Relaxed surfaces of Mn23B6 (Fm-3m)

Miller indices refer to the conventional cell with roughly a = 10.5 Å. A slab's termination, or an adsorbate's site, needn't be the most stable one. Unless it was free, the lattice is the bulk crystal's, which may come from another functional.

A (100) slab (12 B and 46 Mn atoms, net moment 20.9 μB), relaxed in r2SCAN with the first 24 atoms held:
58
Lattice="7.7352 0 0 0.1014 7.7345 0 0 0 23.9271" pbc="T T F"
Mn 3.918 2.029 10.021
Mn 2.08 3.891 10.021
Mn 5.716 3.853 10.044
Mn 3.928 5.665 10.044
Mn 0.001 0.001 11.29
Mn 2.623 0.033 11.252
B 2.229 2.2 11.315
B 5.643 2.154 11.333
Mn 0.067 2.623 11.252
Mn 7.792 5.079 11.317
B 5.595 5.522 11.298
B 2.228 5.614 11.333
Mn 5.181 7.725 11.317
Mn 3.898 2.054 12.594
Mn 2.105 3.871 12.594
Mn 5.766 3.858 12.629
Mn 3.933 5.715 12.629
Mn 6.493 6.409 13.117
Mn 1.337 1.32 13.187
Mn 6.454 1.335 13.194
Mn 1.419 6.436 13.194
B 3.903 3.853 13.734
Mn 3.828 0.024 14.045
Mn 0.074 3.827 14.045
Mn 5.829 0.006 7.05
Mn 0.082 5.828 7.05
Mn 1.928 0.004 7.06
Mn 0.029 1.928 7.06
Mn 2.601 2.568 7.659
Mn 5.297 2.642 7.731
Mn 5.258 5.189 7.67
Mn 2.712 5.262 7.731
B 7.808 7.707 8.315
Mn 3.902 0.003 8.688
Mn 0.054 3.901 8.688
B 3.899 3.848 8.911
Mn 1.337 1.319 9.397
Mn 6.435 1.306 9.438
Mn 1.39 6.417 9.438
Mn 6.474 6.389 9.47
B 7.819 7.717 14.468
Mn 5.259 5.191 14.804
Mn 2.584 2.551 14.899
Mn 5.17 2.568 14.858
Mn 2.636 5.136 14.858
Mn 1.793 0.017 15.637
Mn 5.907 0.022 15.599
Mn 0.041 1.793 15.637
Mn 0.1 5.906 15.599
B 6.026 1.788 16.633
Mn 6.557 3.878 16.577
B 1.867 6.002 16.633
Mn 3.963 6.506 16.577
B 1.771 1.748 16.689
B 6.058 5.979 16.653
Mn 3.883 1.223 16.788
Mn 1.274 3.867 16.788
Mn 4 3.948 16.853

A (111) slab (12 B and 46 Mn atoms, net moment 24.2 μB), relaxed in r2SCAN with the first 22 atoms held:
58
Lattice="7.6989 0 0 3.826 6.7227 0 0 0 25.4302" pbc="T T F"
Mn 3.825 2.215 10.467
Mn 7.708 4.491 11.164
B 2.105 1.21 11.33
B 5.528 1.274 11.31
B 3.83 4.156 11.356
Mn 7.672 1.49 11.74
Mn 5.156 5.888 11.664
Mn 10.2 5.938 11.723
Mn 3.837 0.14 11.968
Mn 2.024 3.263 11.978
Mn 5.671 3.279 11.985
Mn 5.634 1.175 13.445
Mn 1.983 1.137 13.469
Mn 3.826 4.301 13.459
Mn 7.676 2.917 13.704
Mn 6.352 5.219 13.705
Mn 8.967 5.242 13.711
B 3.849 0.272 14.054
B 2.119 3.203 14.105
B 5.536 3.186 14.15
Mn 11.479 6.663 14.264
Mn 3.825 2.198 14.983
Mn 9.405 3.562 6.949
Mn 7.67 6.478 7.004
Mn 5.939 3.515 7.099
Mn 3.807 5.143 7.214
Mn 6.25 0.854 7.31
Mn 1.337 0.853 7.367
B 7.7 2.519 7.773
B 5.881 5.549 7.855
B 9.435 5.541 7.902
Mn 3.779 2.228 7.955
Mn 7.694 4.508 8.716
Mn 3.84 6.694 9.427
Mn 6.382 2.267 9.546
Mn 5.154 4.381 9.549
Mn 2.631 0.01 9.577
Mn 8.983 2.304 9.565
Mn 2.586 4.403 9.554
Mn 8.869 6.703 9.622
Mn 6.425 2.11 15.83
Mn 6.367 6.711 15.825
Mn 5.153 0.018 15.86
Mn 1.305 2.092 15.877
Mn 2.613 4.426 15.86
Mn 5.038 4.422 15.862
Mn 7.701 4.413 15.921
Mn 3.804 6.619 16.698
Mn 3.805 2.14 17.495
B 5.573 5.652 17.543
B 7.676 1.904 17.628
B 9.717 5.604 17.612
Mn 9.051 3.55 18.042
Mn 6.261 3.569 18.088
Mn 7.628 5.97 18.119
Mn 1.666 0.866 18.373
Mn 5.962 0.917 18.355
Mn 3.846 4.664 18.368

A (311) slab (24 B and 92 Mn atoms, net moment 35.7 μB), relaxed in r2SCAN with the first 43 atoms held:
116
Lattice="7.7352 0 0 -3.7067 12.8278 0 0 0 26.6618" pbc="T T F"
B -1.58 10.9 10.801
Mn 0.02 4.688 10.878
B 3.894 4.494 11.155
Mn -1.703 8.786 11.201
Mn 1.958 8.759 11.227
Mn 3.918 2.386 11.377
Mn 2.623 0.056 11.643
Mn 0.001 0.01 11.664
Mn 1.373 12.817 11.684
Mn 0.125 10.44 12.017
Mn 5.716 4.027 12.174
Mn 2.08 4.071 12.169
B 0.095 8.284 12.225
Mn 4.001 8.13 12.495
B 5.643 1.941 12.618
B 2.229 1.99 12.621
Mn 0.067 2.4 12.744
Mn -1.256 6.569 12.741
Mn 1.403 6.59 12.722
Mn -2.389 10.852 12.835
Mn 2.685 10.86 12.754
Mn 3.928 5.666 12.945
Mn 3.898 1.314 13.717
Mn 0.057 4.595 13.848
Mn -1.21 8.986 13.848
Mn 1.475 9.032 13.836
Mn 1.337 0.398 13.941
Mn 6.454 0.408 13.955
B 5.595 5.004 14.018
B 2.228 5.073 14.089
Mn 0.121 11.688 14.167
B 3.995 11.495 14.443
Mn 5.766 2.932 14.516
Mn 2.105 2.958 14.49
Mn 4.02 9.386 14.666
Mn 2.725 7.056 14.932
Mn 0.102 7.011 14.953
Mn 5.181 6.99 14.973
Mn 3.933 4.613 15.305
B 3.903 2.457 15.514
Mn -1.918 11.027 15.463
Mn 2.181 11.072 15.458
Mn 0.074 2.302 15.784
Mn 0.004 0.149 7.033
Mn 2.594 7.884 7.145
Mn 5.431 7.968 7.144
Mn 3.89 3.051 7.164
Mn -1.157 11.985 7.338
Mn 1.459 12.059 7.312
B 1.868 3.863 7.568
B 5.87 3.963 7.648
Mn 4.004 10.538 7.721
Mn 5.927 1.814 7.91
Mn 3.98 5.633 7.918
Mn 1.852 1.82 7.958
B 0.08 10.29 8.012
Mn 0.145 8.211 8.079
Mn 1.335 5.82 8.332
Mn -1.189 5.899 8.329
Mn 0.043 3.542 8.525
Mn 1.919 9.874 8.837
Mn -1.724 9.883 8.919
B 0.001 1.298 9.004
Mn 3.902 1.102 9.264
B -1.546 7.84 9.327
B 1.832 7.792 9.346
Mn 3.997 8.19 9.355
Mn -2.387 12.437 9.432
Mn 2.676 12.402 9.449
Mn 2.618 3.802 9.54
Mn 5.268 3.846 9.609
Mn 0.118 11.501 9.675
Mn 0.106 7.126 10.442
Mn 1.356 2.026 10.553
Mn 6.432 1.995 10.569
Mn 2.657 6.228 10.604
Mn 5.235 6.227 10.595
Mn 3.991 10.409 10.574
B 1.788 10.834 10.718
B -1.98 8.916 15.903
B 2.322 8.974 15.908
Mn 0.154 9.402 16.047
Mn 2.557 0.751 16.072
Mn 5.178 0.768 16.057
Mn -1.23 5.011 16.055
Mn 1.418 4.991 16.128
Mn 4.029 12.662 16.22
Mn 4.002 8.264 16.989
Mn 2.657 3.129 17.09
Mn 5.237 3.216 17.097
Mn -1.17 7.377 17.24
Mn 0.137 11.629 17.201
Mn 1.477 7.381 17.261
B -2.056 11.999 17.326
B 2.339 12.055 17.382
Mn 3.999 5.857 17.455
B 0.114 5.655 17.726
Mn 2.2 9.945 17.737
Mn -1.932 9.907 17.784
Mn 0.167 3.488 18.089
Mn 6.493 1.247 18.212
Mn 1.229 1.181 18.257
Mn 3.876 1.286 18.624
Mn 4.009 11.65 18.618
B 3.969 9.519 18.714
Mn 6.081 5.238 18.763
Mn 1.946 5.183 18.853
Mn 0.191 9.421 18.929
B 2.109 2.942 19.052
B 6.134 3.176 19.09
Mn 5.317 7.806 19.348
Mn 4.08 3.719 19.412
Mn -1.186 11.96 19.412
Mn 2.682 7.949 19.461
Mn 1.522 11.844 19.484
Mn 0.138 6.988 19.648

A (110) slab (18 B and 69 Mn atoms, net moment 29.3 μB), relaxed in r2SCAN with the first 29 atoms held:
87
Lattice="7.6989 0 0 -0.0177 11.0106 0 0 0 24.6463" pbc="T T F"
Mn 2.024 1.292 11.018
Mn 5.671 1.301 11.033
B 3.83 2.38 11.019
Mn 1.187 5.482 11.035
Mn 3.842 5.51 11.002
Mn 6.458 5.523 11.021
Mn 7.636 8.269 10.989
B 3.832 8.661 11.007
Mn 1.966 9.705 11.022
Mn 5.616 9.75 11.024
Mn 0.009 2.764 11.053
Mn 7.676 0.019 12.235
Mn 2.501 3.631 12.341
Mn 5.156 3.624 12.264
Mn 2.544 7.397 12.292
Mn 5.132 7.41 12.338
B 2.119 0.024 12.727
Mn 3.826 1.295 12.827
B 5.518 10.996 12.754
Mn 3.808 9.708 12.872
Mn 7.651 6.809 13.029
Mn 7.663 4.248 13.071
B 5.931 5.491 13.16
B 1.655 5.555 13.181
Mn 1.297 9.096 13.532
Mn 6.414 9.131 13.536
Mn 1.269 1.921 13.572
Mn 6.352 1.907 13.554
Mn 3.799 5.486 13.657
Mn 7.67 0.361 6.884
Mn 1.684 4.084 7.05
Mn 5.97 4.055 7.142
Mn 1.751 6.918 7.061
Mn 5.96 6.865 7.067
Mn 2.641 0.019 7.153
Mn 5.108 0.011 7.23
Mn 3.88 2.655 7.319
B 7.658 2.803 7.283
B 0.008 8.029 7.299
Mn 3.882 8.411 7.288
Mn 3.822 5.501 8.093
Mn 1.302 9.255 8.28
Mn 6.381 9.244 8.396
Mn 1.339 1.843 8.515
Mn 6.402 1.856 8.454
B 1.707 5.484 8.877
B 5.947 5.509 8.858
Mn -0.008 6.782 9.015
Mn 0 4.15 9.062
Mn 3.831 1.269 9.227
Mn 3.816 9.763 9.232
B 5.531 0.042 9.377
B 2.11 10.992 9.38
Mn 2.591 3.62 9.665
Mn 5.184 3.583 9.676
Mn 2.479 7.422 9.659
Mn 5.114 7.43 9.672
Mn 7.677 0.04 9.755
Mn 3.799 2.769 14.838
Mn 5.861 6.798 14.847
Mn 2.594 0.029 14.86
Mn 4.989 0.019 14.852
Mn 7.675 0.008 14.911
B 7.675 3.143 14.872
Mn 1.764 4.238 14.853
Mn 5.815 4.217 14.863
Mn 1.783 6.793 14.873
B 7.65 7.892 14.877
Mn 3.837 8.242 14.893
Mn 3.807 5.516 16.071
Mn 1.293 9.132 16.134
Mn 1.309 1.923 16.247
Mn 6.357 1.903 16.172
Mn 6.295 9.094 16.246
B 1.625 5.494 16.555
B 5.993 5.532 16.553
Mn 7.662 4.189 16.75
Mn 7.658 6.863 16.768
B 2.023 0.027 16.884
B 5.583 0.046 16.88
Mn 3.839 1.341 17.02
Mn 3.79 9.702 17.136
Mn 5.148 3.719 17.498
Mn 2.561 3.795 17.468
Mn 5.059 7.223 17.484
Mn 2.468 7.315 17.494
Mn 7.64 10.989 17.621

A (511) slab (30 B and 115 Mn atoms, net moment 50.4 μB), relaxed in r2SCAN with the first 51 atoms held:
145
Lattice="7.7352 0 0 -3.6053 20.0992 0 0 0 24.3382" pbc="T T F"
Mn -1.602 16.032 10.245
Mn 2.059 16.01 10.275
Mn 3.928 5.796 10.377
Mn 0.121 11.937 10.597
B 2.229 2.117 10.659
B 5.643 2.068 10.664
Mn 0.067 2.541 10.713
Mn -1.21 9.219 10.724
Mn 1.475 9.262 10.705
Mn 0.226 17.798 10.779
B 3.995 11.792 10.902
B 0.197 15.706 11.338
Mn 0.057 4.887 11.443
Mn 2.787 18.333 11.438
B 5.595 5.319 11.544
Mn 4.02 9.748 11.466
Mn -2.287 18.338 11.519
B 2.228 5.398 11.603
Mn 4.103 15.597 11.629
Mn 3.898 1.629 11.851
Mn -1.918 11.497 11.984
Mn 2.181 11.54 11.972
Mn 0.102 7.451 12.138
Mn 2.725 7.492 12.109
Mn -1.154 14.098 12.127
Mn 1.504 14.115 12.105
Mn 1.337 0.762 12.222
Mn 6.454 0.774 12.233
Mn 5.181 7.434 12.161
Mn 2.105 3.378 12.344
Mn 5.766 3.356 12.374
Mn 4.029 13.241 12.475
Mn 0.222 19.381 12.696
B 5.744 9.512 12.763
B 2.33 9.561 12.758
Mn 0.169 9.985 12.812
Mn -1.109 16.663 12.823
Mn 1.576 16.707 12.804
Mn 3.933 5.143 12.878
B 4.096 19.236 13
B 3.903 3.051 13.437
Mn 6.493 5.679 13.536
Mn 0.159 12.332 13.542
Mn 1.419 5.684 13.618
B -2.039 12.763 13.643
Mn 4.121 17.192 13.565
Mn 0.074 2.942 13.728
B 2.329 12.842 13.702
Mn 3.999 9.073 13.95
Mn -1.817 18.941 14.083
Mn 2.283 18.984 14.071
Mn 3.98 9.584 7.078
Mn 2.56 3.394 7.271
Mn 5.311 3.498 7.29
Mn 0.234 15.035 7.273
Mn 3.966 0.838 7.524
Mn 0.123 6.804 7.538
B 2.034 10.635 7.481
B -1.859 10.704 7.517
B 0.075 0.775 7.619
Mn 4.043 12.181 7.641
Mn -1.949 16.711 7.612
Mn 2.326 16.669 7.647
Mn -2.221 19.293 7.789
Mn 5.268 6.035 7.946
Mn -1.14 12.738 7.932
Mn 2.707 19.366 7.86
Mn 2.724 6.061 7.978
Mn 1.378 12.665 7.973
Mn 6.035 8.611 8.128
Mn 1.938 8.672 8.189
Mn 0.191 18.258 8.168
Mn 0.13 10.455 8.432
Mn 0.039 4.397 8.487
Mn 6.431 1.798 8.626
B 1.963 14.718 8.595
B -1.504 14.754 8.557
Mn 1.373 1.799 8.664
Mn 4.091 14.944 8.681
B 3.903 4.379 8.788
B 0.099 8.301 9.295
Mn 3.932 2.328 9.409
Mn 2.696 10.865 9.449
Mn 4.087 17.489 9.386
B 1.928 17.97 9.433
Mn 5.381 10.871 9.503
B -1.524 18.021 9.496
Mn 4.003 8.138 9.581
Mn 0.215 14.277 9.769
Mn 2.078 4.111 9.875
Mn 5.707 4.066 9.893
Mn 2.647 0.023 9.982
Mn 1.422 6.696 9.981
Mn 6.494 6.657 10.016
Mn -3.595 20.068 9.973
Mn 2.749 13.343 10.082
Mn -2.379 13.372 10.114
Mn 1.48 20.078 10.076
Mn 2.534 1.468 14.24
Mn 5.198 1.488 14.192
Mn -1.194 8.193 14.324
Mn 1.451 8.222 14.333
Mn -2.476 14.897 14.251
Mn 0.208 14.882 14.304
Mn 2.818 14.924 14.25
Mn 2.195 10.829 14.436
Mn 0.003 0.598 14.545
Mn -1.864 10.771 14.473
Mn 3.953 6.745 14.764
Mn 0.257 17.396 14.85
Mn 2.676 3.967 14.894
Mn 5.252 4.051 14.858
B -1.875 16.99 14.888
B 2.403 17.032 14.857
Mn 4.034 12.547 14.956
B 0.088 6.597 15.101
B 4.015 10.488 15.455
Mn 0.249 19.795 15.474
Mn -1.168 13.087 15.615
Mn 1.531 13.043 15.731
B 1.713 0.14 15.756
B 5.958 0.29 15.81
Mn 0.148 4.537 15.784
Mn 0.205 10.587 15.771
Mn 6.031 6.314 16.139
Mn 4.077 16.678 16.14
Mn 6.556 2.343 16.228
Mn 1.254 2.258 16.342
Mn 1.898 6.32 16.273
Mn 5.221 8.779 16.409
Mn 2.675 8.956 16.359
Mn 3.983 2.24 16.45
Mn -1.198 15.65 16.483
Mn 1.588 15.735 16.522
B 0.141 14.148 16.63
Mn -1.485 18.297 16.661
Mn 1.975 18.366 16.706
B 1.924 4.319 16.807
B 6.12 4.365 16.839
Mn 0.061 8.238 16.801
Mn 4.092 14.084 16.78
Mn 4.017 4.867 17.032
Mn 4.125 19.984 17.002
Mn 2.744 11.437 17.083
Mn 5.409 11.432 17.062

A (210) slab (30 B and 115 Mn atoms, net moment 42.8 μB), relaxed in r2SCAN with the first 52 atoms held:
145
Lattice="11.0107 0 0 -5.493 12.1592 0 0 0 26.7565" pbc="T T F"
Mn 1.321 3.022 11.038
Mn 4.226 9.052 11.146
Mn 6.787 9.009 11.151
B -0.009 1.36 11.441
B -3.137 7.31 11.7
Mn 0.014 7.313 11.694
B 3.144 7.302 11.715
Mn 5.511 11.332 11.652
Mn 5.543 3.256 11.788
B 5.471 1.072 12.015
Mn 6.826 5.546 12.304
Mn 4.229 5.587 12.286
Mn -1.279 11.569 12.409
Mn 1.282 11.591 12.446
Mn 1.929 0.849 12.459
Mn 9.104 0.824 12.51
Mn 1.902 8.956 12.475
Mn 0.038 4.805 12.565
Mn -1.884 8.962 12.551
B 5.542 9.466 12.822
Mn 8.259 3.609 12.916
Mn 2.754 3.69 12.957
B 0.036 9.978 13.079
Mn -0.007 2.498 13.32
Mn -1.875 6.493 13.327
Mn 3.621 10.496 13.321
Mn -3.603 10.56 13.28
Mn 1.891 6.462 13.388
Mn 4.229 7.869 13.431
Mn 6.826 7.879 13.475
Mn 4.214 1.749 13.583
Mn 6.775 1.706 13.588
B 5.497 6.216 13.878
Mn 0.001 0.01 14.131
B 7.861 0.007 14.137
Mn 5.498 4.029 14.089
B 3.132 -0.001 14.153
Mn 0.038 8.113 14.225
B -0.035 5.928 14.452
Mn -1.276 10.444 14.724
Mn 1.321 10.402 14.742
Mn -1.291 4.266 14.847
Mn 1.89 1.653 14.912
Mn 1.269 4.288 14.884
Mn 3.598 5.68 14.947
Mn 7.435 5.705 14.897
Mn 9.114 1.659 14.989
Mn 5.543 9.661 15.003
B 5.529 2.163 15.259
Mn -2.752 8.546 15.394
Mn 2.754 8.465 15.353
B 0.024 2.675 15.516
Mn 7.52 3.268 7.449
B -0.047 3.417 7.367
Mn 9.722 1.807 7.5
Mn 1.297 1.871 7.496
Mn -3.791 11.318 7.497
Mn 3.629 3.355 7.603
Mn 5.667 7.266 7.639
Mn 3.718 11.329 7.667
B 5.537 0.038 8.136
Mn 2.879 6.065 8.127
Mn -2.772 6.195 8.195
B 0.045 0.318 8.264
Mn 3.519 0.665 8.376
Mn 5.533 4.941 8.43
Mn -1.301 10.264 8.367
Mn 7.457 0.796 8.495
Mn 3.64 8.859 8.461
Mn -3.667 8.964 8.534
Mn 1.309 10.404 8.48
Mn -1.311 4.196 8.721
Mn 1.262 4.167 8.7
Mn 5.498 2.272 9.001
Mn 0.004 6.465 9.097
B 0.051 8.652 9.114
B 2.391 2.438 9.255
B 8.683 2.419 9.282
Mn 5.504 10.547 9.352
B 5.467 8.363 9.611
Mn 1.326 0.694 9.891
Mn 9.763 0.71 9.875
Mn 7.38 4.085 9.974
Mn 4.239 6.691 9.99
Mn 6.784 6.75 10.026
Mn -1.89 8.12 10.034
Mn 1.903 8.174 9.994
Mn 3.659 4.056 10.14
Mn 0.065 12.062 10.203
B 0.008 4.613 10.389
Mn -2.739 10.906 10.494
Mn 2.778 11.005 10.511
B 5.558 5.15 10.672
Mn 1.899 5.712 10.817
Mn 3.65 1.598 10.867
Mn 7.391 1.619 10.944
Mn -1.89 5.633 10.888
Mn 0.015 9.805 10.894
Mn -1.271 3.01 11.004
Mn 3.577 3.196 15.738
Mn 7.4 3.269 15.721
Mn 5.472 7.319 15.791
Mn -3.602 11.325 15.837
Mn 3.622 11.342 15.8
Mn 4.209 0.582 15.862
Mn 6.812 0.586 15.896
Mn -1.273 6.615 16.017
Mn 1.274 6.57 16.023
B 0.003 11.113 16.213
Mn -0.014 8.915 16.514
B 2.389 4.888 16.612
B 8.686 4.863 16.599
Mn -0.005 0.826 16.721
Mn 5.461 4.793 16.666
B 5.489 10.814 16.913
Mn -1.315 3.163 17.192
Mn 1.267 3.153 17.16
Mn 4.242 9.12 17.224
Mn 7.365 6.453 17.29
Mn 5.562 2.325 17.424
Mn 6.79 9.151 17.371
Mn -1.83 10.559 17.372
Mn 1.84 10.63 17.414
Mn 3.635 6.508 17.519
Mn 8.261 1.249 17.722
Mn 2.783 1.275 17.674
B 0.04 7.123 17.756
B 5.569 7.507 17.999
Mn -1.916 8.025 18.027
Mn 1.907 8.179 18.038
Mn 5.425 0.009 18.225
Mn 3.536 3.925 18.272
Mn 7.467 3.972 18.34
Mn 1.3 5.541 18.41
B -0.033 3.974 18.495
Mn -1.383 5.543 18.456
Mn 4.161 11.399 18.525
Mn -4.078 11.462 18.612
B -2.886 9.692 18.91
B 3.015 9.659 18.922
Mn -0.032 1.695 19.024
Mn -0.022 9.509 19.115
Mn 5.53 5.671 19.169
Mn 7.132 7.785 19.612
Mn 4.186 8.1 19.657

A (331) slab (30 B and 115 Mn atoms, net moment 51.2 μB), relaxed in r2SCAN with the first 58 atoms held:
145
Lattice="7.6989 0 0 3.8083 16.9646 0 0 0 26.9164" pbc="T T F"
Mn 5.587 12.13 11.248
Mn 1.301 0.203 11.347
Mn 5.141 5.82 11.34
Mn 2.559 5.855 11.336
Mn 9.635 12.086 11.256
Mn 6.345 0.227 11.42
Mn 3.795 3.479 11.369
B 3.802 11.065 11.479
Mn 7.607 10.679 11.55
B 2.076 2.225 11.796
B 5.499 2.292 11.802
Mn 3.808 0.994 11.991
Mn 7.63 13.651 12.137
Mn 3.813 7.995 12.189
Mn 6.429 8.012 12.204
Mn 8.857 7.975 12.227
Mn 7.643 2.333 12.281
Mn 3.779 15.027 12.424
B 9.771 13.767 12.615
B 5.489 13.735 12.65
B 3.8 4.95 12.916
Mn 7.679 5.332 12.862
Mn 2.515 10.125 13.017
Mn 6.305 15.788 12.993
Mn 8.921 15.806 13.007
Mn 5.103 10.149 13.058
Mn 3.779 12.508 13.057
Mn 1.995 3.89 13.162
Mn 5.642 3.903 13.174
Mn 5.604 1.406 13.747
Mn 1.954 1.362 13.755
Mn 5.127 6.444 13.846
Mn 6.385 12.096 13.834
Mn 8.967 12.061 13.839
Mn 2.472 6.468 13.919
Mn 7.622 9.72 13.868
B 3.82 0.342 13.977
Mn 11.433 16.921 14.049
B 5.902 8.466 14.294
B 9.325 8.533 14.3
Mn 7.634 7.236 14.49
Mn 7.647 2.927 14.635
Mn 4.984 14.216 14.726
Mn 7.639 14.236 14.687
Mn 10.255 14.253 14.703
Mn 3.77 8.574 14.78
Mn 3.796 4.304 14.922
B 2.09 3.044 15.114
B 5.507 3.012 15.149
B 7.627 11.191 15.414
Mn 3.806 11.574 15.36
Mn 1.239 5.083 15.505
Mn 6.323 5.065 15.491
Mn 6.341 16.366 15.515
Mn 3.796 1.785 15.555
Mn 8.929 16.39 15.557
Mn 5.821 10.132 15.66
Mn 9.468 10.144 15.672
Mn 7.677 12.212 6.948
Mn 7.641 1.077 6.959
Mn 10.322 12.437 7.189
Mn 3.794 2.52 7.28
Mn 5.081 12.305 7.304
B 1.979 1.268 7.743
B 5.63 1.326 7.795
Mn 6.248 3.371 7.931
Mn 7.677 16.943 7.919
Mn 1.289 3.339 7.984
B 7.706 9.737 7.985
Mn 3.881 9.945 8.001
Mn 6.326 14.537 7.987
Mn 8.896 14.515 7.994
Mn 5.983 8.46 8.054
Mn 9.467 8.605 8.082
Mn 1.722 5.929 8.629
Mn 5.818 5.799 8.778
Mn 9.002 11.04 8.761
Mn 3.765 14.196 8.766
Mn 5.137 16.545 8.791
Mn 10.225 16.554 8.809
Mn 6.342 11 8.938
B 7.659 4.771 8.98
Mn 3.729 4.377 9.087
Mn 3.811 7.412 9.435
B 9.79 12.949 9.388
B 5.461 13.02 9.354
Mn 3.783 11.743 9.525
Mn 7.689 1.76 9.556
Mn 2.601 1.747 9.731
Mn 4.996 1.701 9.76
Mn 7.639 13.009 9.763
Mn 7.677 8.826 9.966
B 1.703 7.534 10.143
B 5.931 7.549 10.117
Mn 7.667 16.042 10.341
B 3.793 15.663 10.392
Mn 6.367 3.86 10.529
Mn 7.672 6.288 10.542
Mn 2.463 9.575 10.478
Mn 5.091 9.572 10.493
Mn 1.256 3.887 10.565
Mn 5.612 14.616 10.679
Mn 9.681 14.61 10.651
Mn 1.732 7.635 16.223
Mn 5.783 7.618 16.249
Mn 6.391 1.399 16.321
Mn 1.273 1.367 16.359
Mn 6.253 12.677 16.402
Mn 8.953 12.667 16.377
Mn 3.761 15.948 16.364
Mn 3.771 6.208 16.537
B 7.643 6.569 16.502
B 9.677 14.679 16.814
B 5.493 14.754 16.816
Mn 3.782 13.444 16.962
Mn 3.778 9.18 17.123
Mn 2.568 3.536 17.184
Mn 7.667 3.542 17.241
Mn 4.967 3.562 17.168
Mn 7.619 10.548 17.435
Mn 7.593 14.815 17.413
B 9.263 9.241 17.583
B 5.97 9.301 17.595
Mn 3.784 0.869 17.816
B 7.649 0.537 17.92
Mn 6.315 5.68 18.009
Mn 1.297 5.711 18.104
Mn 7.622 8.012 18.11
Mn 5.056 11.187 18.14
Mn 10.063 11.179 18.178
Mn 5.559 16.374 18.216
Mn 9.661 16.429 18.222
Mn 9.728 13.78 18.836
Mn 1.31 1.965 18.922
Mn 5.13 7.731 18.914
Mn 2.542 7.821 18.868
Mn 7.602 12.448 18.859
B 3.787 12.67 18.891
Mn 5.506 13.781 18.899
Mn 6.274 1.966 18.961
Mn 3.809 5.33 18.975
B 5.565 4.052 19.143
B 2.007 4 19.181
Mn 3.836 2.785 19.594
Mn 7.621 4.232 19.828

A (511) slab (30 B and 115 Mn atoms, net moment 44.8 μB), relaxed in r2SCAN with the first 57 atoms held:
145
Lattice="7.7352 0 0 -3.6053 20.0992 0 0 0 25.2106" pbc="T T F"
Mn -1.061 18.64 10.571
Mn 1.558 18.627 10.559
Mn 1.857 1.122 10.711
Mn 5.93 1.144 10.681
Mn 0.12 11.007 10.813
Mn 4.048 17.147 11.033
B 1.835 7.278 11.1
B 6.156 7.328 11.095
Mn 3.994 7.751 11.149
Mn -2.333 14.473 11.142
Mn 0.023 2.91 11.215
Mn 2.717 14.43 11.16
B 0.187 17.002 11.338
B -0.006 0.817 11.774
Mn 2.584 3.445 11.874
Mn 3.984 10.098 11.879
Mn 0.211 14.958 11.902
Mn 5.245 3.45 11.955
B 1.787 10.529 11.98
B -1.58 10.608 12.039
Mn 3.9 0.708 12.065
Mn 0.09 6.84 12.287
Mn 2.009 16.708 12.42
Mn -1.627 16.751 12.408
Mn -1.083 12.703 12.546
Mn -2.304 19.326 12.541
Mn 1.373 12.645 12.597
Mn 4.03 12.662 12.574
Mn 2.773 19.308 12.563
Mn 2.646 5.985 12.67
Mn 5.264 5.972 12.658
Mn 1.958 8.566 12.81
Mn 6.032 8.588 12.78
Mn 0.221 18.451 12.912
Mn 0.02 4.493 13.132
Mn 1.373 1.818 13.24
B 1.936 14.723 13.199
B -1.478 14.772 13.194
Mn 4.096 15.196 13.248
Mn 6.423 1.775 13.259
Mn 0.125 10.354 13.314
B 3.894 4.347 13.437
B 0.095 8.261 13.873
Mn 3.918 2.303 14.001
Mn 2.685 10.889 13.973
Mn 4.086 17.542 13.978
Mn 5.347 10.894 14.054
B 1.888 17.974 14.079
B -1.479 18.053 14.138
Mn 4.001 8.153 14.164
Mn 0.191 14.284 14.386
Mn 2.08 4.096 14.507
Mn 5.716 4.053 14.519
Mn 2.623 0.048 14.644
Mn 1.403 6.671 14.64
Mn 0.001 0.007 14.673
Mn 6.479 6.653 14.662
B 0.003 2.077 7.365
Mn 0.171 14.845 7.571
Mn 0.041 0.06 7.673
Mn -1.243 8.637 7.655
Mn 1.518 8.756 7.688
B -1.8 15.834 7.919
Mn 0.127 6.044 7.956
Mn 4.045 12.046 7.951
B 2.084 15.932 7.968
Mn 1.899 1.833 8.135
Mn 5.836 1.862 8.126
Mn 0.286 17.445 8.078
Mn 5.218 4.452 8.21
Mn 2.477 4.513 8.312
Mn -1.092 11.285 8.416
Mn 1.456 11.271 8.381
Mn -2.4 17.866 8.43
Mn 2.828 17.936 8.433
Mn 2.221 13.84 8.573
Mn -1.876 13.888 8.635
Mn -0.014 3.549 8.702
Mn 3.977 9.666 8.931
Mn 4.064 15.652 8.892
B 2.459 19.988 8.949
Mn 3.901 0.139 8.982
Mn 2.632 6.993 9.029
B -1.873 19.962 9.001
Mn 5.313 7.041 9.07
B 0.096 9.595 9.206
Mn 3.88 2.632 9.721
B 4.025 13.513 9.723
Mn 0.126 7.539 9.824
B 1.695 3.111 9.888
B 6.024 3.163 9.929
Mn -1.079 16.059 9.886
Mn 1.571 16.101 9.946
Mn 0.197 13.349 10.027
Mn 4.139 19.501 10.197
Mn 1.909 9.276 10.31
Mn 6.009 9.32 10.303
Mn 3.923 5.183 10.424
Mn 6.532 5.259 10.421
Mn 5.344 11.908 10.417
Mn 1.26 5.205 10.529
Mn 2.686 11.868 10.453
Mn 1.463 20.097 14.68
Mn -2.36 13.435 14.77
Mn 2.737 13.405 14.757
Mn -1.611 16.043 14.87
Mn 2.059 15.981 14.91
Mn 3.935 5.815 14.988
Mn 0.144 11.952 15.201
B 2.221 2.142 15.307
B 5.631 2.084 15.32
Mn 0.06 2.485 15.331
Mn -1.129 9.184 15.327
Mn 1.444 9.266 15.288
Mn 0.22 17.764 15.393
B 4.014 11.81 15.537
B 0.202 15.697 15.897
Mn 0.055 4.883 15.982
Mn 2.764 18.312 16.052
B 5.622 5.346 16.192
Mn 4.077 9.752 16.216
Mn 4.138 15.805 16.213
Mn -2.257 18.337 16.162
B 2.187 5.475 16.274
Mn 3.843 1.656 16.5
Mn 2.223 11.525 16.571
Mn 2.756 7.557 16.65
Mn -1.912 11.542 16.71
Mn 5.197 7.479 16.767
Mn 1.401 13.979 16.84
Mn -1.15 14.181 16.8
Mn 1.355 0.77 16.949
Mn 0.19 7.476 16.889
Mn 6.34 0.766 16.956
Mn 5.871 3.39 17.049
Mn 1.923 3.421 17.143
B 5.852 9.541 17.241
Mn 3.976 13.455 17.238
Mn 0.267 19.317 17.221
B 2.309 9.575 17.268
Mn 3.945 5.179 17.487
Mn 0.209 10.092 17.47
Mn 1.594 16.625 17.505
Mn -1.073 16.655 17.53
B 3.933 3.126 17.791
